Relaxed crystal structures

Zn2Ga2O5 (P63/mmc), relaxed in r2SCAN:
{"group": "P6_3/mmc", "cell": {"a": 3.177, "c": 22.41}, "sites": [["Ga", "2a", 0, 0, 0], ["Ga", "2b", 0, 0, 0.25], ["Zn", "4f", "1/3", "2/3", 0.1301], ["O", "4f", "1/3", "2/3", 0.0424], ["O", "4e", 0, 0, 0.1607], ["O", "2c", "1/3", "2/3", 0.25]]}

Zn2Ga2O5 (Cmcm), relaxed in r2SCAN:
{"group": "Cmcm", "cell": {"a": 3.142, "b": 19.39, "c": 13.761}, "sites": [["Zn", "4c", 0, 0.6165, 0.25], ["Zn", "4c", 0, 0.8466, 0.25], ["Zn", "8f", 0, 0.2254, 0.3764], ["Ga", "8f", 0, -0.0025, 0.3641], ["Ga", "8f", 0, 0.3721, 0.4646], ["O", "4c", 0, 0.1736, 0.25], ["O", "4c", 0, 0.9482, 0.25], ["O", "8f", 0, 0.5478, 0.3635], ["O", "8f", 0, 0.3246, 0.3468], ["O", "8f", 0, 0.9273, 0.4585], ["O", "8f", 0, 0.6909, 0.4406]]}

Zn2Ga2O5 (Cmcm), relaxed in r2SCAN:
{"group": "Cmcm", "cell": {"a": 3.127, "b": 19.813, "c": 12.933}, "sites": [["Ga", "4c", 0, 0.6323, 0.25], ["Ga", "4c", 0, 0.865, 0.25], ["Zn", "8f", 0, 0.2446, 0.3936], ["Zn", "8f", 0, 0.0104, 0.3716], ["Ga", "8f", 0, 0.3841, 0.4919], ["O", "4c", 0, 0.1856, 0.25], ["O", "4c", 0, 0.9557, 0.25], ["O", "8f", 0, 0.5735, 0.3616], ["O", "8f", 0, 0.3392, 0.3468], ["O", "8f", 0, 0.932, 0.4689], ["O", "8f", 0, 0.7004, 0.4489]]}

Cd2Al2O5 (Ima2), relaxed in r2SCAN:
{"group": "Ima2", "cell": {"a": 13.881, "b": 5.405, "c": 5.314}, "sites": [["Cd", "8c", 0.1101, 0.0208, 0.005], ["Al", "4a", 0, 0, 0.4885], ["Al", "4b", 0.25, 0.5656, 0.0322], ["O", "4b", 0.25, 0.6492, 0.3601], ["O", "8c", 0.0202, 0.7461, 0.2381], ["O", "8c", 0.1408, 0.0788, 0.464]]}

Mg2In2O5 (Pbam), relaxed in r2SCAN:
{"group": "Pbam", "cell": {"a": 10.08, "b": 13.044, "c": 3.013}, "sites": [["Mg", "2a", 0, 0, 0], ["Mg", "2d", 0, 0.5, 0.5], ["Mg", "4g", 0.9858, 0.2863, 0], ["In", "4h", 0.7296, 0.3818, 0.5], ["In", "4g", 0.2598, 0.3675, 0], ["O", "4h", 0.8598, 0.0354, 0.5], ["O", "4g", 0.3771, 0.0656, 0], ["O", "4h", 0.6022, 0.1405, 0.5], ["O", "4g", 0.0875, 0.1502, 0], ["O", "4h", 0.8474, 0.2433, 0.5]]}

Ca2In2O5 (Cc), relaxed in r2SCAN:
{"group": "Ia", "cell": {"a": 15.122, "b": 5.792, "c": 5.93, "beta": 91.98}, "sites": [["Ca", "4a", 0.107, 0.0159, 0.97], ["Ca", "4a", 0.889, 0.9861, 0.0781], ["In", "4a", -0.0015, -0.0004, 0.5211], ["In", "4a", 0.2539, 0.5457, 0.0852], ["O", "4a", 0.2525, 0.6276, 0.4352], ["O", "4a", 0.0282, 0.8032, 0.2236], ["O", "4a", 0.9667, 0.3031, 0.3174], ["O", "4a", 0.1351, 0.117, 0.5879], ["O", "4a", 0.859, 0.883, 0.453]]}

Na2Ti2O5 (Ima2), relaxed in r2SCAN:
{"group": "Ima2", "cell": {"a": 13.913, "b": 5.64, "c": 5.509}, "sites": [["Na", "8c", 0.1049, 0.0333, 0], ["Ti", "4a", 0, 0, 0.5004], ["Ti", "4b", 0.25, 0.5778, 0.0323], ["O", "4b", 0.25, 0.6352, 0.3676], ["O", "8c", 0.0161, 0.7411, 0.2133], ["O", "8c", 0.1426, 0.0701, 0.4468]]}

Cd2Al2O5 (Cc), relaxed in r2SCAN:
{"group": "Ia", "cell": {"a": 13.927, "b": 5.417, "c": 5.308, "beta": 89.87}, "sites": [["Cd", "4a", 0.109, 0.0251, 0.975], ["Cd", "4a", 0.8871, 0.9787, -0.0009], ["Al", "4a", -0.001, -0.0008, 0.4721], ["Al", "4a", 0.2488, 0.5675, 0.0165], ["O", "4a", 0.249, 0.6478, 0.3453], ["O", "4a", 0.0174, 0.7717, 0.1973], ["O", "4a", 0.9797, 0.2789, 0.2456], ["O", "4a", 0.1391, 0.0748, 0.4575], ["O", "4a", 0.8574, 0.9245, 0.4415]]}

Be2In2O5 (P-1), relaxed in r2SCAN:
{"group": "P-1", "cell": {"a": 3.295, "b": 6.598, "c": 9.859, "alpha": 104.35, "beta": 88.82, "gamma": 92.98}, "sites": [["In", "2i", 0.7234, 0.1986, 0.3515], ["In", "2i", 0.2417, 0.3797, 0.1068], ["Be", "2i", 0.7218, 0.6941, 0.358], ["Be", "2i", 0.3115, 0.8788, 0.1704], ["O", "2i", 0.2539, 0.6834, 0.0442], ["O", "2i", 0.2061, 0.1091, 0.1834], ["O", "2i", 0.7456, 0.4698, 0.2568], ["O", "2i", 0.5935, 0.8646, 0.2905], ["O", "2i", 0.7808, 0.7273, 0.5151]]}

Na2Ge2O5 (Ima2), relaxed in r2SCAN:
{"group": "Ima2", "cell": {"a": 13.64, "b": 5.442, "c": 5.245}, "sites": [["Na", "8c", 0.1038, 0.0311, 0], ["Ge", "4a", 0, 0, 0.4889], ["Ge", "4b", 0.25, 0.5771, 0.0407], ["O", "4b", 0.25, 0.6348, 0.3776], ["O", "8c", 0.0178, 0.7465, 0.2381], ["O", "8c", 0.1424, 0.0717, 0.4652]]}
